Relaxed structures from a DFT study of an O vacancy in amorphous Ga-Zn oxide (Ga:Zn = 2:1)

They can include metastable forms and reference structures, such as a clean host or a free molecule. Learned potentials proposed many of the starting structures, and made any amorphous part.

A periodic cell (Ga48O95Zn24, charge +2), relaxed in r2SCAN:
167
Lattice="12.8389 0 0 0 12.8389 0 0 0 12.8389" pbc="T T T"
O 1.471 3.998 0.057
Zn 9.362 7.833 0.069
Zn 4.335 8.134 0.226
O 11.098 10.764 0.337
O 11.857 2.239 0.399
Ga 12.494 3.995 0.408
O 0.633 12.511 0.395
O 4.696 6.24 0.509
O 5.761 9.51 0.514
O 5.197 12.309 0.508
O 6.964 4.625 0.741
Ga 10.086 1.446 0.869
Zn 3.405 11.201 0.93
O 9.169 12.614 0.904
Zn 2.738 2.729 0.966
Ga 7.245 2.862 1.324
O 7.773 7.655 1.289
O 3.124 9.129 1.329
O 10.834 8.015 1.418
Ga 12.778 0.97 1.463
O 9.042 2.755 1.636
Ga 1.339 8.716 1.586
O 11.694 4.868 1.847
Ga 6.905 9.148 1.906
Ga 11.252 9.779 1.866
Ga 7.407 5.98 1.962
O 1.347 1.907 2.108
O 3.949 3.739 2.146
Ga 4.411 5.54 2.155
O 0.728 7.014 2.18
O 7.379 10.916 2.227
Ga 11.723 6.659 2.257
O 11.193 0.801 2.423
O 0.191 9.996 2.39
Zn 5.782 12.05 2.454
Ga 8.923 11.857 2.575
Zn 10.103 4.005 2.704
O 8.993 5.628 2.806
O 3.91 11.429 2.827
O 6.429 2.396 2.927
O 5.995 5.809 3.099
Zn 3.979 9.399 3.147
O 10.142 10.59 3.072
O 3.378 6.482 3.304
O 5.826 8.862 3.425
Ga 1.648 6.027 3.497
Ga 4.771 2.928 3.614
O 8.738 0.394 3.819
Ga 1.739 2.431 3.784
O 2.236 9.162 3.882
O 3.425 1.661 4.041
O 1.33 4.276 3.963
Ga 10.474 1.217 4.109
O 11.155 6.879 4.073
Ga 0.957 10.494 4.06
O 5.717 0.08 4.168
Ga 7.129 1.252 4.323
O 10.223 3.001 4.339
Ga 9.289 6.713 4.254
O 1.637 12.195 4.336
Ga 3.593 12.602 4.292
O 8.67 8.441 4.369
Zn 5.09 5.979 4.824
Ga 6.936 8.79 4.911
Zn 10.223 9.938 4.862
O 4.894 4.02 5.075
O 1.02 6.642 5.136
O 12.286 10.109 5.081
O 0.585 2.197 5.18
O 11.324 0.28 5.394
Zn 2.413 8.019 5.419
Zn 0.408 0.303 5.581
Ga 12.128 6.677 5.631
O 7.375 2.415 5.704
Zn 8.967 3.59 5.68
Ga 0.566 3.961 5.708
O 8.902 5.644 5.713
O 6.424 7.26 5.931
O 6.82 10.3 5.956
O 3.776 6.796 6.078
O 3.902 12.032 6.086
O 11.901 4.948 6.304
Zn 5.796 3.299 6.596
O 1.656 9.255 6.621
O 9.941 10.538 6.627
Ga 12.729 9.551 6.758
Ga 5.391 11.126 6.801
Ga 7.886 6.577 6.94
O 11.737 7.935 6.933
Zn 10.758 12.194 6.895
O 1.816 4.172 6.997
Ga 3.04 5.54 7.199
Zn 5.035 7.883 7.208
O 1.2 0.094 7.323
O 8.71 8.162 7.323
Zn 8.224 10.123 7.331
O 9.666 3.466 7.541
Ga 3.015 12.81 7.542
O 4.584 9.664 7.582
O 4.318 4.381 7.89
Ga 10.95 4.704 7.926
O 3.79 1.529 7.995
Zn 2.702 9.77 8.026
Ga 10.325 7.984 8.13
O 5.94 12.331 8.089
O 12.658 10.517 8.277
O 6.564 3.003 8.425
Zn 2.83 3.092 8.358
O 7.495 5.591 8.397
O 2.142 6.593 8.438
Zn 5.554 1.363 8.737
O 11.338 12.569 8.68
Ga 8.383 2.966 8.784
O 10.185 6.247 8.833
O 4.871 6.956 8.91
Ga 0.672 12.156 8.945
Zn 5.762 4.861 9.036
O 2.704 11.553 8.982
O 7.827 10.591 9.159
O 12.226 4.736 9.251
O 8.565 1.231 9.451
O 10.329 9.223 9.511
Ga 0.963 5.704 9.561
Ga 11.3 10.819 9.635
Ga 6.526 11.778 9.769
Ga 10.284 0.693 9.911
O 1.768 3.737 9.91
Ga 3.252 7.324 9.911
O 2.455 9.051 9.913
O 11.261 2.262 9.975
Zn 0.295 2.471 9.959
O 7.686 7.839 10.036
Ga 8.399 5.954 10.08
O 0.972 0.679 10.163
O 8.912 4.087 10.236
O 12.676 7.123 10.287
Ga 5.968 7.456 10.336
Ga 8.607 9.395 10.298
O 5.785 0.658 10.55
Ga 3.419 10.596 10.507
Ga 11.226 6.065 10.615
O 5.262 10.7 10.692
O 0.011 10.761 10.704
O 6.49 5.663 10.829
Zn 0.664 8.774 10.843
O 10.223 11.89 10.81
O 2.273 6.13 10.98
Ga 10.281 3.257 11.195
O 4.504 8.022 11.194
Zn 7.715 1.105 11.363
O 9.632 6.606 11.408
Ga 2.622 4.391 11.479
O 4.353 3.893 11.627
O 7.558 11.858 11.604
Zn 1.919 0.275 11.768
O 11.427 4.571 11.82
O 9.524 1.737 11.928
O 2.709 11.312 12.005
O 8.833 9.575 12.109
Ga 5.027 1.053 12.248
Ga 5.618 4.979 12.318
Ga 6.102 11 12.375
Ga 9.408 11.348 12.371
O 3.281 1.437 12.506
Ga 0.007 10.921 12.553
O 6.553 1.974 12.739
O 0.648 9.166 12.757

A periodic cell (Ga48O95Zn24, charge +2), relaxed in HSE06:
167
Lattice="12.8389 0 0 0 12.8389 0 0 0 12.8389" pbc="T T T"
O 1.46 3.99 0.05
Zn 9.364 7.833 0.068
Zn 4.341 8.133 0.231
O 11.1 10.763 0.339
O 11.852 2.247 0.406
Ga 12.485 4 0.402
O 0.615 12.517 0.384
O 4.7 6.239 0.521
O 5.764 9.514 0.52
O 5.197 12.303 0.509
O 6.951 4.625 0.745
Ga 10.084 1.448 0.865
Zn 3.411 11.197 0.932
O 9.182 12.607 0.896
Zn 2.733 2.726 0.963
Ga 7.242 2.864 1.319
O 7.772 7.657 1.295
O 3.117 9.126 1.336
O 10.841 8.019 1.419
Ga 12.776 0.976 1.456
O 9.037 2.755 1.623
Ga 1.333 8.714 1.573
O 11.689 4.881 1.833
Ga 6.906 9.15 1.91
Ga 11.261 9.78 1.865
Ga 7.397 5.982 1.961
O 1.345 1.901 2.112
O 3.95 3.733 2.148
Ga 4.41 5.531 2.158
O 0.729 7.017 2.178
O 7.387 10.915 2.223
Ga 11.726 6.664 2.258
O 11.194 0.804 2.414
O 0.197 9.981 2.4
Zn 5.787 12.042 2.464
Ga 8.931 11.854 2.564
Zn 10.094 4.013 2.689
O 8.975 5.629 2.812
O 3.914 11.437 2.834
O 6.433 2.396 2.921
O 5.989 5.816 3.095
Zn 3.978 9.412 3.15
O 10.146 10.588 3.065
O 3.372 6.463 3.303
O 5.833 8.875 3.428
Ga 1.644 6.026 3.492
Ga 4.775 2.919 3.608
O 8.745 0.392 3.804
Ga 1.742 2.438 3.78
O 2.255 9.179 3.92
O 3.423 1.662 4.033
O 1.326 4.278 3.958
Ga 10.476 1.219 4.096
O 11.149 6.867 4.069
Ga 0.963 10.492 4.064
O 5.722 0.098 4.163
Ga 7.141 1.253 4.31
O 10.224 3 4.319
Ga 9.284 6.713 4.253
O 1.64 12.192 4.341
Ga 3.588 12.607 4.294
O 8.666 8.436 4.379
Zn 5.081 5.969 4.824
Ga 6.936 8.791 4.914
Zn 10.232 9.951 4.862
O 4.915 4.006 5.067
O 1.004 6.639 5.12
O 12.299 10.12 5.091
O 0.608 2.21 5.186
O 11.326 0.307 5.395
Zn 2.395 8.007 5.435
Zn 0.413 0.319 5.579
Ga 12.12 6.676 5.627
O 7.398 2.408 5.689
Zn 8.989 3.59 5.676
Ga 0.581 3.972 5.708
O 8.899 5.651 5.713
O 6.425 7.264 5.933
O 6.808 10.296 5.96
O 3.774 6.789 6.083
O 3.91 12.052 6.089
O 11.914 4.951 6.312
Zn 5.825 3.285 6.578
O 9.919 10.575 6.609
O 1.634 9.203 6.668
Ga 12.723 9.55 6.765
Ga 5.386 11.127 6.802
Ga 7.887 6.585 6.938
O 11.715 7.943 6.915
Zn 10.736 12.226 6.89
O 1.83 4.184 6.991
Ga 3.053 5.544 7.217
Zn 5.031 7.879 7.208
O 1.208 0.097 7.322
O 8.706 8.165 7.332
Zn 8.221 10.13 7.329
O 9.675 3.473 7.545
Ga 3.018 12.813 7.548
O 4.571 9.663 7.557
O 4.326 4.384 7.895
Ga 10.957 4.708 7.928
O 3.788 1.52 8.028
Zn 2.702 9.763 8.034
Ga 10.319 7.982 8.128
O 5.939 12.32 8.097
O 12.647 10.535 8.269
O 6.578 2.994 8.411
Zn 2.84 3.1 8.352
O 7.498 5.607 8.4
O 2.149 6.585 8.456
Zn 5.56 1.356 8.749
O 11.327 12.573 8.679
Ga 8.393 2.965 8.78
O 10.193 6.249 8.827
O 4.865 6.962 8.913
Ga 0.668 12.16 8.931
Zn 5.778 4.849 9.03
O 2.699 11.549 8.978
O 7.812 10.576 9.165
O 12.225 4.747 9.254
O 8.575 1.24 9.454
O 10.322 9.234 9.492
Ga 0.962 5.706 9.569
Ga 11.294 10.827 9.628
Ga 6.517 11.763 9.774
Ga 10.286 0.696 9.913
O 1.763 3.735 9.91
Ga 3.253 7.322 9.925
O 2.465 9.05 9.928
O 11.263 2.261 9.982
Zn 0.299 2.456 9.96
Ga 8.399 5.953 10.082
O 7.683 7.831 10.057
O 0.968 0.665 10.16
O 8.915 4.088 10.228
O 12.676 7.116 10.301
Ga 5.967 7.437 10.332
Ga 8.607 9.387 10.293
Ga 3.408 10.604 10.508
O 5.792 0.646 10.558
Ga 11.226 6.06 10.61
O 5.248 10.703 10.7
O 12.834 10.749 10.7
O 6.486 5.651 10.829
Zn 0.661 8.773 10.847
O 10.222 11.894 10.808
O 2.27 6.126 10.983
Ga 10.277 3.257 11.188
O 4.512 8.001 11.2
Zn 7.718 1.092 11.369
O 9.636 6.602 11.401
Ga 2.61 4.389 11.477
O 4.337 3.904 11.646
O 7.555 11.842 11.606
Zn 1.921 0.273 11.769
O 11.419 4.567 11.815
O 9.527 1.741 11.926
O 2.709 11.313 12.007
O 8.851 9.573 12.095
Ga 5.032 1.043 12.252
Ga 5.609 4.984 12.321
Ga 6.097 10.998 12.376
Ga 9.414 11.342 12.364
O 3.29 1.433 12.504
Ga 12.835 10.927 12.542
O 6.553 1.963 12.745
O 0.643 9.178 12.758

A periodic cell (Ga48O95Zn24, charge +2), relaxed in r2SCAN:
167
Lattice="12.8389 0 0 0 12.8389 0 0 0 12.8389" pbc="T T T"
Zn 9.261 7.889 0.025
O 1.486 4.064 0.15
Zn 3.851 7.759 0.092
O 11.168 10.745 0.155
Ga 12.472 3.952 0.321
O 11.864 2.186 0.468
O 0.672 12.522 0.459
O 4.705 6.126 0.624
O 5.253 11.909 0.664
O 6.985 4.617 0.928
Zn 3.442 11.292 0.893
Ga 10.091 1.439 0.975
O 9.278 12.558 1.026
Zn 2.602 2.807 1.176
O 7.585 7.696 1.212
O 3.193 9.129 1.261
Ga 7.26 2.831 1.439
Ga 11.917 6.663 1.404
O 10.7 8.031 1.413
Ga 12.791 0.942 1.542
Ga 1.379 8.836 1.675
Ga 11.254 9.789 1.694
O 11.675 4.853 1.762
O 9.01 2.663 1.882
Ga 7.382 6.038 2.047
O 0.71 7.135 2.199
O 1.254 1.963 2.305
O 3.961 3.749 2.259
Ga 4.391 5.56 2.326
Ga 7.34 9.018 2.447
O 0.141 10.075 2.364
O 7.468 10.829 2.41
O 11.229 0.775 2.509
Zn 5.804 11.85 2.545
Zn 10.136 4.075 2.698
Ga 9.033 11.806 2.694
O 9.018 5.69 2.788
O 3.853 11.517 2.911
O 6.359 2.181 2.975
O 10.184 10.434 3.016
Zn 3.92 9.444 3.101
O 5.985 5.882 3.236
O 3.27 6.536 3.347
Ga 1.519 6.092 3.51
O 5.701 8.937 3.454
Ga 4.758 2.864 3.68
O 2.147 9.237 3.796
O 8.862 0.392 3.897
Ga 1.695 2.508 3.96
O 8.181 8.29 4.032
Ga 10.539 1.322 4.137
O 3.381 1.628 4.107
O 1.308 4.355 4.101
Ga 0.81 10.533 4.054
Ga 9.223 6.73 4.268
Ga 3.188 12.583 4.269
Ga 7.278 1.239 4.369
O 10.26 3.101 4.367
O 1.366 12.271 4.365
O 10.846 7.527 4.521
O 6.081 12.664 4.456
Zn 10.468 9.498 4.71
Zn 5.165 5.901 5.005
Ga 6.659 8.718 5.026
O 4.88 3.963 5.132
O 0.925 6.779 5.132
O 12.329 10.112 5.245
Zn 2.427 8.048 5.341
O 11.352 0.471 5.493
O 0.722 2.328 5.486
Zn 8.896 3.589 5.641
O 8.74 5.591 5.635
Ga 12.05 6.861 5.713
O 7.324 2.397 5.758
Zn 0.356 0.432 5.865
Ga 0.547 4.129 5.86
O 9.489 10.561 5.916
Ga 5.696 11.79 6.044
O 3.829 12.086 5.975
O 3.83 6.899 6.139
O 6.433 7.217 6.127
O 6.578 10.164 6.102
O 11.815 5.088 6.277
Zn 10.484 12.002 6.456
O 1.865 9.315 6.642
Zn 5.659 3.164 6.708
Ga 0.096 9.582 6.893
Ga 7.982 6.521 7.019
O 1.709 4.505 7.238
O 11.981 7.982 7.198
Zn 8.331 9.941 7.206
Ga 3.158 5.664 7.317
O 8.977 8.034 7.264
Zn 5.1 7.87 7.414
O 1.321 0.168 7.465
O 9.558 3.413 7.492
Ga 3.152 0.024 7.569
O 5.876 12.305 7.834
O 4.363 4.412 7.889
Ga 10.906 4.565 7.891
O 3.981 1.587 7.999
O 4.741 9.575 8.088
Zn 2.811 9.727 8.148
Ga 10.508 7.834 8.296
O 12.75 10.702 8.271
O 10.604 12.194 8.321
O 6.462 2.985 8.515
O 7.572 5.531 8.466
Zn 3.003 3.102 8.584
O 2.331 6.574 8.69
Ga 8.287 3.014 8.762
O 12.411 4.016 8.761
Zn 5.787 1.148 8.902
O 10.277 6.076 8.871
Ga 5.919 10.747 8.857
O 7.693 10.314 8.982
O 2.815 11.581 9.017
Zn 5.811 4.88 9.091
Ga 0.921 5.323 9.051
O 4.994 6.873 9.104
Ga 0.946 12.149 9.142
O 8.238 1.277 9.484
O 10.388 9.216 9.52
Ga 11.317 10.885 9.539
Ga 9.865 0.421 9.593
Zn 0.026 2.342 9.643
O 10.998 1.862 9.849
O 1.97 4.007 9.99
O 12.78 6.633 9.985
Ga 3.389 7.416 10.036
O 2.511 9.056 10.024
O 1.194 0.942 10.109
Ga 8.604 5.883 10.09
O 7.844 7.74 10.097
O 8.911 4.004 10.236
Ga 8.649 9.416 10.271
Ga 6.133 7.386 10.527
Ga 3.357 10.589 10.622
O 5.189 10.875 10.561
O 0.005 11.301 10.612
O 10.104 11.805 10.724
O 5.418 0.805 10.812
O 6.541 5.578 10.959
Ga 10.25 3.012 11.072
Ga 11.434 6.015 11.105
O 4.763 8.213 11.327
Zn 7.679 1.255 11.459
O 11.575 4.189 11.526
O 9.705 6.491 11.535
Zn 0.853 7.683 11.497
Ga 2.564 4.66 11.619
O 2.612 6.538 11.551
O 4.328 3.871 11.749
O 7.682 12.16 11.694
Zn 1.867 0.454 11.849
Ga 5.907 12.023 11.83
Ga 4.754 2.007 12.043
O 2.612 11.424 12.02
O 8.767 9.622 12.079
O 9.378 1.867 12.153
Ga 0.112 10.953 12.413
Ga 9.345 11.413 12.361
Ga 5.709 4.929 12.454
O 12.511 6.459 12.544
O 0.737 9.184 12.741
O 3.219 1.47 12.802
O 6.451 2.205 12.769

A periodic cell (Ga48O95Zn24, charge +2), relaxed in HSE06:
167
Lattice="12.8389 0 0 0 12.8389 0 0 0 12.8389" pbc="T T T"
Zn 9.276 7.892 0.026
O 1.48 4.048 0.139
Zn 3.878 7.758 0.098
O 11.168 10.722 0.164
Ga 12.47 3.945 0.324
O 0.64 12.518 0.44
O 11.856 2.186 0.476
O 4.697 6.109 0.622
O 5.267 11.896 0.656
O 6.977 4.618 0.931
Zn 3.455 11.303 0.888
Ga 10.085 1.441 0.975
O 9.294 12.553 1.022
Zn 2.595 2.792 1.169
O 7.597 7.697 1.219
O 3.189 9.121 1.265
Ga 7.255 2.837 1.448
Ga 11.942 6.657 1.407
O 10.728 8.023 1.409
Ga 12.784 0.939 1.535
Ga 1.379 8.829 1.647
Ga 11.271 9.78 1.703
O 11.68 4.854 1.757
O 9.004 2.664 1.877
Ga 7.383 6.04 2.044
O 0.737 7.128 2.195
O 1.25 1.95 2.306
O 3.964 3.731 2.252
Ga 4.4 5.535 2.317
Ga 7.341 9.018 2.449
O 0.163 10.055 2.368
O 7.482 10.826 2.403
O 11.229 0.78 2.506
Zn 5.816 11.846 2.542
Zn 10.132 4.079 2.693
Ga 9.045 11.801 2.686
O 9.011 5.693 2.795
O 3.863 11.529 2.912
O 6.359 2.18 2.978
O 10.195 10.433 3.01
Zn 3.92 9.461 3.099
O 5.985 5.885 3.223
O 3.294 6.484 3.375
O 5.706 8.951 3.45
Ga 1.535 6.095 3.521
Ga 4.756 2.857 3.677
O 2.174 9.236 3.836
O 8.866 0.389 3.884
Ga 1.692 2.514 3.953
O 8.174 8.289 4.028
Ga 10.541 1.319 4.132
O 3.375 1.63 4.102
O 1.303 4.357 4.097
Ga 0.832 10.516 4.057
Ga 9.219 6.738 4.267
Ga 3.192 12.587 4.271
Ga 7.287 1.237 4.362
O 10.264 3.094 4.355
O 1.38 12.254 4.369
O 10.837 7.529 4.537
O 6.092 12.668 4.462
Zn 10.481 9.517 4.716
Zn 5.111 5.916 4.975
Ga 6.658 8.725 5.02
O 4.892 3.963 5.117
O 0.916 6.778 5.127
O 12.35 10.091 5.234
Zn 2.402 8.053 5.383
O 11.351 0.477 5.492
O 0.731 2.338 5.482
Zn 8.918 3.598 5.641
O 8.738 5.604 5.633
O 7.349 2.4 5.737
Ga 12.047 6.867 5.715
Zn 0.363 0.438 5.85
Ga 0.558 4.136 5.859
O 9.509 10.571 5.933
Ga 5.702 11.799 6.048
O 3.84 12.108 5.979
O 6.425 7.228 6.116
O 6.582 10.175 6.085
O 3.817 6.902 6.159
O 11.828 5.093 6.278
Zn 10.464 12.04 6.478
Zn 5.704 3.188 6.68
O 1.836 9.304 6.688
Ga 0.075 9.595 6.902
Ga 7.97 6.531 7.006
O 1.713 4.516 7.237
O 11.966 7.993 7.195
Zn 8.323 9.956 7.2
Ga 3.164 5.667 7.34
O 8.956 8.043 7.271
Zn 5.106 7.869 7.417
O 1.317 0.17 7.461
O 9.564 3.427 7.498
Ga 3.139 0.024 7.57
O 5.899 12.305 7.832
O 4.372 4.413 7.885
Ga 10.916 4.575 7.888
O 3.968 1.564 8.042
O 4.749 9.585 8.068
Zn 2.826 9.722 8.159
O 12.685 10.765 8.228
Ga 10.491 7.848 8.282
O 10.511 12.187 8.343
O 6.478 2.986 8.489
O 7.571 5.552 8.46
Zn 3.016 3.11 8.575
O 2.335 6.566 8.71
Ga 8.296 3.016 8.763
O 12.414 4.021 8.76
O 10.274 6.088 8.842
Zn 5.784 1.153 8.903
Ga 5.914 10.751 8.853
O 7.676 10.294 8.988
O 2.795 11.577 9.014
Zn 5.825 4.871 9.086
Ga 0.927 5.316 9.06
O 4.99 6.878 9.104
Ga 0.928 12.143 9.13
O 8.229 1.297 9.506
O 10.371 9.226 9.51
Ga 11.287 10.898 9.537
Ga 9.845 0.435 9.624
Zn 12.837 2.333 9.637
O 10.97 1.88 9.848
O 1.979 4.006 9.991
O 12.778 6.617 9.99
Ga 3.398 7.413 10.049
O 2.534 9.054 10.033
O 1.146 0.919 10.108
Ga 8.634 5.896 10.059
O 7.841 7.722 10.117
O 8.91 4.021 10.228
Ga 8.635 9.396 10.267
Ga 6.133 7.353 10.528
Ga 3.347 10.603 10.618
O 5.177 10.886 10.55
O 0.007 11.245 10.59
O 5.438 0.81 10.826
O 10.142 11.844 10.762
O 6.511 5.553 10.955
Ga 10.232 3.026 11.077
Ga 11.448 6.01 11.122
O 4.78 8.198 11.331
Zn 7.668 1.257 11.48
O 11.562 4.188 11.54
O 9.723 6.502 11.516
Zn 0.861 7.673 11.49
Ga 2.563 4.653 11.62
O 2.619 6.529 11.552
O 7.686 12.157 11.7
Zn 1.852 0.443 11.841
O 4.317 3.854 11.768
Ga 5.914 12.014 11.823
O 2.615 11.425 12.022
Ga 4.751 1.995 12.055
O 8.779 9.621 12.065
O 9.37 1.884 12.16
Ga 0.091 10.945 12.397
Ga 9.348 11.408 12.362
Ga 5.7 4.913 12.456
O 12.528 6.451 12.55
O 0.737 9.182 12.73
O 3.211 1.457 12.792
O 6.438 2.206 12.79

A periodic cell (Ga48O95Zn24), relaxed in r2SCAN:
167
Lattice="12.8389 0 0 0 12.8389 0 0 0 12.8389" pbc="T T T"
Zn 9.37 7.796 0.024
O 11.378 10.651 0.046
Ga 12.427 3.904 0.224
Zn 4.592 8.091 0.222
O 11.798 2.112 0.412
O 0.677 12.542 0.441
O 4.862 6.077 0.464
O 5.885 9.661 0.451
O 5.482 12.5 0.628
Zn 3.565 12.207 0.802
Ga 10.056 1.419 0.893
O 7.263 4.746 0.886
O 9.482 12.47 0.902
Zn 2.637 2.791 1.103
O 7.811 7.738 1.282
O 10.882 7.974 1.339
Ga 7.325 2.954 1.414
Ga 11.998 6.533 1.439
O 3.281 8.773 1.41
Ga 12.765 0.941 1.542
Ga 1.496 8.638 1.526
Ga 11.403 9.737 1.646
O 11.7 4.727 1.754
O 9.035 2.603 1.9
Ga 6.98 9.268 1.877
Ga 7.526 6.106 2.075
O 3.984 3.758 2.152
Ga 4.489 5.582 2.159
O 0.812 7 2.205
O 1.273 1.961 2.252
O 0.344 9.937 2.29
O 7.517 10.965 2.399
O 11.251 0.751 2.538
Zn 5.9 12.079 2.523
Ga 9.151 11.792 2.597
Zn 10.171 4.013 2.734
O 3.911 11.721 2.762
O 6.386 2.2 2.91
O 9.133 5.681 2.87
Zn 3.988 9.634 2.986
O 10.355 10.471 2.952
O 6.05 5.904 3.15
O 5.785 8.995 3.339
O 3.434 6.378 3.409
Ga 4.778 2.912 3.599
Ga 1.663 6.09 3.594
O 8.89 0.352 3.834
Ga 1.69 2.504 3.921
Ga 0.922 10.51 3.999
O 3.399 1.674 4.069
O 1.313 4.348 4.108
O 2.425 9.447 4.069
Ga 10.577 1.221 4.195
O 8.498 8.416 4.222
Ga 3.224 12.618 4.234
Ga 7.337 1.264 4.291
Ga 9.365 6.795 4.299
O 1.397 12.302 4.272
O 10.352 3.02 4.383
O 11.025 7.541 4.456
O 6.089 12.743 4.481
Zn 10.416 9.579 4.708
Zn 5.021 6.043 4.834
Ga 6.839 8.783 4.835
O 4.903 4.039 5.027
O 12.41 10.058 5.127
O 1.064 6.843 5.173
O 0.696 2.281 5.44
O 11.324 0.274 5.529
Zn 2.41 8.237 5.548
O 7.404 2.463 5.633
Zn 8.963 3.642 5.565
O 8.873 5.627 5.667
Ga 12.17 6.93 5.7
Zn 0.344 0.356 5.786
Ga 0.542 4.085 5.851
O 3.864 12.051 5.923
O 6.443 7.294 5.989
O 6.722 10.217 5.986
Ga 5.741 11.779 6.041
O 11.868 5.138 6.222
O 3.819 6.99 6.169
O 9.931 10.489 6.325
Zn 5.77 3.281 6.538
Ga 7.926 6.549 6.935
O 1.681 9.412 6.88
Ga 12.739 9.749 6.887
Zn 10.457 12.192 6.971
O 1.768 4.474 7.166
O 11.973 8.034 7.201
Zn 8.354 9.964 7.168
Ga 3.204 5.693 7.308
O 8.9 8.042 7.335
O 1.33 0.025 7.383
O 9.607 3.356 7.406
Zn 5.189 7.935 7.355
Ga 3.161 12.762 7.536
O 4.365 4.37 7.817
Ga 10.888 4.578 7.789
O 5.857 12.286 7.843
O 3.893 1.519 7.969
O 4.802 9.637 8.064
Ga 10.477 7.792 8.236
Zn 2.877 9.686 8.222
O 12.324 11.008 8.184
O 6.513 2.948 8.307
Zn 2.94 3.087 8.398
O 7.537 5.54 8.382
Ga 8.318 2.902 8.64
O 12.399 4.002 8.62
O 2.289 6.554 8.651
Zn 5.699 1.204 8.794
O 10.26 6.036 8.807
Zn 5.824 4.757 9.026
Ga 0.909 5.289 8.989
O 4.959 6.82 8.974
O 7.679 10.249 9.001
Ga 5.926 10.791 8.973
Ga 9.988 0.331 9.075
O 2.803 11.576 9.069
Ga 0.915 12.133 9.091
O 8.344 1.19 9.357
O 10.421 9.066 9.582
Zn 12.83 2.418 9.669
O 11.022 1.727 9.826
Ga 11.449 10.603 9.806
O 1.856 3.859 9.869
Ga 8.606 5.796 10.013
O 12.737 6.537 9.978
O 1.068 0.884 10.076
O 8.909 3.925 10.101
Ga 3.384 7.343 10.052
O 7.837 7.631 10.13
O 2.578 9.038 10.064
Ga 8.629 9.299 10.253
Ga 6.118 7.176 10.417
O 10.215 11.776 10.487
O 0.236 11.022 10.582
O 5.703 1.054 10.694
Ga 3.358 10.587 10.707
O 5.185 10.935 10.686
O 6.511 5.381 10.859
Ga 10.128 2.827 10.987
Ga 11.408 5.867 11.071
Zn 7.624 0.905 11.206
O 4.786 8.071 11.193
O 11.498 4.021 11.42
O 2.539 6.344 11.396
Ga 2.536 4.513 11.485
O 9.708 6.383 11.5
Zn 0.889 7.436 11.518
O 4.215 3.745 11.658
O 7.758 11.863 11.697
Zn 1.747 0.485 11.788
Ga 4.796 1.896 11.995
O 8.979 9.536 12.027
O 9.14 1.828 12.133
O 2.576 11.387 12.135
Ga 9.555 11.342 12.222
Ga 6.178 11.222 12.318
Ga 5.802 4.647 12.433
Ga 0.406 10.848 12.437
O 12.525 6.177 12.555
O 0.83 8.999 12.662
O 3.247 1.281 12.817
O 6.214 2.724 12.826
O 1.433 3.825 12.812
